Relaxed structures: P-6m2 InSe(0001) on I41/amd LuVO4(100)

6 cells of InSe(0001) on 2 of LuVO4(100), with [10-10] along [010]; the film is strained by +2.6% and −0.4% in the plane and −0.6% along its normal. The learned potential PET-MAD placed the film on the substrate, for up to three pairs of terminations. DFT then relaxed up to 6 Å on each side of the interface, with the rest of the substrate held and the rest of the film rigid, and the same atoms of each slab alone.

The interface (48 In, 24 Lu, 96 O, 48 Se and 24 V atoms), relaxed in r2SCAN+rVV10:
240
Lattice="0 6.9453 0 -12.3897 0 0 0 0 67.2" pbc="T T F"
O -6.549 0.002 7.212
O -0.354 0.002 7.212
O -7.384 3.467 7.212
O -1.189 3.467 7.212
O -8.864 1.289 8.345
O -2.669 1.289 8.345
O -11.266 2.176 8.341
O -5.071 2.176 8.341
O -11.263 4.762 8.34
O -5.068 4.762 8.34
O -8.86 5.65 8.34
O -2.665 5.65 8.34
V -6.215 3.471 8.387
V -0.02 3.471 8.387
V -7.715 6.943 8.389
V -1.52 6.943 8.389
Lu -9.263 3.471 8.547
Lu -3.068 3.471 8.547
Lu -10.863 6.943 8.547
Lu -4.668 6.943 8.547
O -7.255 3.471 9.774
O -1.06 3.471 9.774
O -6.677 6.94 9.776
O -0.482 6.94 9.776
O -9.734 3.472 10.668
O -3.539 3.472 10.668
O -10.394 6.941 10.67
O -4.199 6.941 10.67
Lu -7.718 3.473 11.948
Lu -1.523 3.473 11.948
V -9.301 -0.001 11.981
Lu -6.213 0.002 11.951
V -3.106 -0.001 11.981
Lu -0.019 0.002 11.951
O -8.212 1.303 11.979
O -2.017 1.303 11.979
O -11.914 2.168 11.978
O -5.719 2.168 11.978
V -10.827 3.473 11.979
V -4.633 3.473 11.979
O -11.918 4.775 11.98
O -5.723 4.775 11.98
O -8.216 5.638 11.984
O -2.022 5.638 11.984
O -10.387 0 13.288
O -4.192 0 13.288
O -9.746 3.473 13.288
O -3.551 3.473 13.288
O -6.649 0 14.141
O -0.454 0 14.141
O -7.29 3.473 14.141
O -1.095 3.473 14.141
Lu -10.841 0 15.451
V -7.744 0 15.451
Lu -4.646 0 15.451
V -1.549 0 15.451
O -8.839 1.31 15.451
O -2.644 1.31 15.451
O -11.295 2.163 15.451
O -5.1 2.163 15.451
Lu -9.292 3.473 15.451
V -6.195 3.473 15.451
Lu -3.097 3.473 15.451
V 0 3.473 15.451
O -11.295 4.782 15.451
O -5.1 4.782 15.451
O -8.839 5.636 15.451
O -2.644 5.636 15.451
O -6.649 0 16.761
O -0.454 0 16.761
O -7.29 3.473 16.761
O -1.095 3.473 16.761
O -10.387 0 17.614
O -4.192 0 17.614
O -9.746 3.473 17.614
O -3.551 3.473 17.614
V -9.292 0 18.924
Lu -6.195 0 18.924
V -3.097 0 18.924
Lu 0 0 18.924
O -8.197 1.31 18.924
O -2.002 1.31 18.924
O -11.936 2.163 18.924
O -5.741 2.163 18.924
V -10.841 3.473 18.924
Lu -7.744 3.473 18.924
V -4.646 3.473 18.924
Lu -1.549 3.473 18.924
O -11.936 4.782 18.924
O -5.741 4.782 18.924
O -8.197 5.636 18.924
O -2.002 5.636 18.924
O -10.387 0 20.233
O -4.192 0 20.233
O -9.746 3.473 20.233
O -3.551 3.473 20.233
O -6.649 0 21.087
O -0.454 0 21.087
O -7.29 3.473 21.087
O -1.095 3.473 21.087
Lu -10.829 0.003 22.406
V -1.547 0.005 22.388
O -8.837 1.301 22.398
O -2.634 1.311 22.374
O -11.297 2.174 22.399
O -5.111 2.163 22.375
Lu -9.305 3.472 22.407
V -6.198 3.469 22.389
Lu -3.11 3.476 22.406
V -0.003 3.478 22.389
O -11.306 4.784 22.374
O -5.102 4.773 22.398
O -8.829 5.636 22.375
O -2.642 5.647 22.399
V -7.742 6.942 22.388
Lu -4.634 6.944 22.407
O -0.435 0.023 23.691
O -7.31 3.453 23.691
O -1.116 3.496 23.691
O -6.63 6.925 23.691
O -4.174 0.081 24.557
O -3.572 3.395 24.556
O -9.767 3.556 24.556
O -10.369 6.87 24.556
Lu -12.365 0.006 25.797
Lu -6.17 0.002 25.797
Lu -7.771 3.478 25.797
Lu -1.576 3.476 25.797
V -9.311 0.008 25.921
V -3.117 0 25.923
O -8.162 1.296 25.855
O -11.973 2.187 25.856
V -10.824 3.476 25.922
V -4.63 3.478 25.921
O -5.779 4.767 25.855
O -1.968 5.657 25.857
O -1.97 1.298 26.078
O -5.776 2.181 26.078
O -11.971 4.773 26.079
O -8.166 5.656 26.078
O -10.479 0.116 27.099
O -9.658 3.376 27.101
O -3.463 3.581 27.099
O -4.284 6.843 27.101
Se -12.216 1.777 29.48
Se -8.021 1.754 29.483
Se -6.025 5.23 29.479
Se -1.83 5.251 29.485
Se -3.933 1.75 29.559
Se -10.121 5.219 29.558
In -10.126 0.639 30.699
In -3.923 4.115 30.701
In -5.993 0.612 30.766
In -1.858 0.634 30.764
In -12.191 4.104 30.767
In -8.056 4.085 30.761
In -10.123 0.642 33.509
In -5.997 0.627 33.543
In -1.859 0.63 33.543
In -12.192 4.102 33.545
In -8.054 4.101 33.541
In -3.929 4.115 33.51
Se -12.188 1.764 34.771
Se -8.058 1.764 34.771
Se -3.928 1.764 34.771
Se -10.123 5.237 34.771
Se -5.993 5.237 34.771
Se -1.863 5.237 34.771
Se -10.118 0.622 37.887
Se -5.988 0.622 37.887
Se -1.858 0.622 37.887
Se -12.183 4.094 37.887
Se -8.053 4.094 37.887
Se -3.923 4.094 37.887
In -10.119 2.959 39.132
In -5.989 2.959 39.132
In -1.859 2.959 39.132
In -12.184 6.432 39.132
In -8.054 6.432 39.132
In -3.924 6.432 39.132
In -10.12 2.958 41.925
In -5.99 2.958 41.925
In -1.86 2.958 41.925
In -12.185 6.431 41.925
In -8.055 6.431 41.925
In -3.925 6.431 41.925
Se -10.12 0.62 43.168
Se -5.99 0.62 43.168
Se -1.86 0.62 43.168
Se -12.185 4.093 43.168
Se -8.055 4.093 43.168
Se -3.925 4.093 43.168
Se -12.186 1.766 46.281
Se -8.056 1.766 46.281
Se -3.926 1.766 46.281
Se -10.121 5.239 46.281
Se -5.991 5.239 46.281
Se -1.861 5.239 46.281
In -10.121 0.633 47.526
In -5.991 0.633 47.526
In -1.861 0.633 47.526
In -12.186 4.105 47.526
In -8.056 4.105 47.526
In -3.926 4.105 47.526
In -10.122 0.631 50.319
In -5.993 0.631 50.319
In -1.863 0.631 50.319
In -12.187 4.103 50.319
In -8.057 4.103 50.319
In -3.928 4.103 50.319
Se -12.188 1.764 51.562
Se -8.058 1.764 51.562
Se -3.928 1.764 51.562
Se -10.123 5.237 51.562
Se -5.993 5.237 51.562
Se -1.863 5.237 51.562
Se -10.118 0.622 54.678
Se -5.988 0.622 54.678
Se -1.858 0.622 54.678
Se -12.183 4.094 54.678
Se -8.053 4.094 54.678
Se -3.923 4.094 54.678
In -10.119 2.959 55.923
In -5.989 2.959 55.923
In -1.859 2.959 55.923
In -12.184 6.432 55.923
In -8.054 6.432 55.923
In -3.924 6.432 55.923
In -10.112 2.968 58.721
In -5.982 2.968 58.721
In -1.852 2.968 58.721
In -12.177 6.44 58.721
In -8.047 6.44 58.721
In -3.917 6.44 58.721
Se -10.111 0.625 59.965
Se -5.982 0.625 59.965
Se -1.852 0.625 59.965
Se -12.176 4.098 59.965
Se -8.046 4.098 59.965
Se -3.917 4.098 59.965

The strained slab of P-6m2 InSe(0001) alone (48 In and 48 Se atoms), relaxed in r2SCAN+rVV10:
96
Lattice="0 6.9453 0 -12.3897 0 0 0 0 44.8" pbc="T T F"
Se -12.189 1.77 7.161
Se -8.061 1.77 7.16
Se -3.93 1.768 7.16
Se -10.124 5.243 7.161
Se -5.994 5.243 7.159
Se -1.865 5.243 7.162
In -10.125 0.638 8.407
In -5.996 0.637 8.406
In -1.864 0.638 8.407
In -12.19 4.11 8.407
In -8.058 4.111 8.406
In -3.93 4.109 8.406
In -10.129 0.634 11.204
In -5.999 0.634 11.204
In -1.868 0.634 11.205
In -12.194 4.105 11.205
In -8.064 4.107 11.204
In -3.934 4.106 11.204
Se -12.194 1.766 12.447
Se -8.064 1.766 12.447
Se -3.934 1.766 12.447
Se -10.129 5.239 12.447
Se -5.999 5.239 12.447
Se -1.869 5.239 12.447
Se -10.124 0.623 15.563
Se -5.995 0.623 15.563
Se -1.865 0.623 15.563
Se -12.189 4.096 15.563
Se -8.06 4.096 15.563
Se -3.93 4.096 15.563
In -10.125 2.961 16.808
In -5.995 2.961 16.808
In -1.865 2.961 16.808
In -12.19 6.434 16.808
In -8.06 6.434 16.808
In -3.93 6.434 16.808
In -10.126 2.96 19.601
In -5.996 2.96 19.601
In -1.866 2.96 19.601
In -12.191 6.432 19.601
In -8.061 6.432 19.601
In -3.931 6.432 19.601
Se -10.126 0.622 20.844
Se -5.996 0.622 20.844
Se -1.866 0.622 20.844
Se -12.191 4.094 20.844
Se -8.061 4.094 20.844
Se -3.931 4.094 20.844
Se -12.192 1.768 23.957
Se -8.062 1.768 23.957
Se -3.932 1.768 23.957
Se -10.127 5.241 23.957
Se -5.997 5.241 23.957
Se -1.868 5.241 23.957
In -10.127 0.634 25.202
In -5.997 0.634 25.202
In -1.868 0.634 25.202
In -12.192 4.107 25.202
In -8.062 4.107 25.202
In -3.933 4.107 25.202
In -10.129 0.632 27.995
In -5.999 0.632 27.995
In -1.869 0.632 27.995
In -12.194 4.105 27.995
In -8.064 4.105 27.995
In -3.934 4.105 27.995
Se -12.194 1.766 29.238
Se -8.064 1.766 29.238
Se -3.934 1.766 29.238
Se -10.129 5.239 29.238
Se -5.999 5.239 29.238
Se -1.869 5.239 29.238
Se -10.124 0.623 32.353
Se -5.995 0.623 32.353
Se -1.865 0.623 32.353
Se -12.189 4.096 32.353
Se -8.06 4.096 32.353
Se -3.93 4.096 32.353
In -10.125 2.961 33.599
In -5.995 2.961 33.599
In -1.865 2.961 33.599
In -12.19 6.434 33.599
In -8.06 6.434 33.599
In -3.93 6.434 33.599
In -10.118 2.969 36.397
In -5.988 2.969 36.397
In -1.858 2.969 36.397
In -12.183 6.442 36.397
In -8.053 6.442 36.397
In -3.923 6.442 36.397
Se -10.118 0.627 37.641
Se -5.988 0.627 37.641
Se -1.858 0.627 37.641
Se -12.183 4.099 37.641
Se -8.053 4.099 37.641
Se -3.923 4.099 37.641
